Relaxed surfaces of ZnMn3Ni2 (P4/mmm)

Miller indices refer to the conventional cell with roughly a = 3.0 Å, c = 8.9 Å. A slab's termination, or an adsorbate's site, needn't be the most stable one. Unless it was free, the lattice is the bulk crystal's, which may come from another functional.

A (001) slab (6 Mn, 4 Ni and 2 Zn atoms, net moment 27.3 μB), relaxed in r2SCAN with the first 6 atoms held:
12
Lattice="2.9084 0 0 0 2.9084 0 0 0 31.1418" pbc="T T F"
Ni 0 0 11.584
Mn 1.454 1.454 13.073
Zn 0 0 14.738
Mn 1.454 1.454 16.403
Ni 0 0 17.893
Mn 1.454 1.454 19.37
Mn 1.454 1.454 7.165
Ni 0 0 8.619
Mn 1.454 1.454 10.115
Ni 0 0 20.831
Mn 1.454 1.454 22.344
Zn 0 0 23.949

A (103) slab (15 Mn, 10 Ni and 5 Zn atoms, net moment 67 μB), relaxed in r2SCAN:
30
Lattice="2.9084 0 0 0 12.7257 0 0 0 22.9149" pbc="T T F"
Mn 1.454 4.597 6.959
Mn 1.454 0.504 7.234
Zn 0 6.889 7.184
Mn 1.454 9.194 7.239
Ni 0 2.616 7.411
Ni 0 11.187 7.479
Zn 0 4.788 9.205
Mn 1.454 2.588 9.317
Ni 0 0.52 9.36
Mn 1.454 7.018 9.392
Ni 0 9.071 9.366
Mn 1.454 11.172 9.397
Mn 1.454 0.551 11.443
Zn 0 2.755 11.457
Mn 1.454 4.959 11.472
Ni 0 7.041 11.454
Mn 1.454 9.118 11.457
Ni 0 11.194 11.46
Mn 1.454 7.064 13.518
Ni 0 9.165 13.549
Mn 1.454 11.218 13.523
Mn 1.454 2.922 13.597
Ni 0 4.99 13.555
Zn 0 0.722 13.71
Ni 0 7.048 15.436
Ni 0 2.894 15.504
Mn 1.454 5.006 15.68
Mn 1.454 9.042 15.676
Zn 0 11.347 15.731
Mn 1.454 0.913 15.956
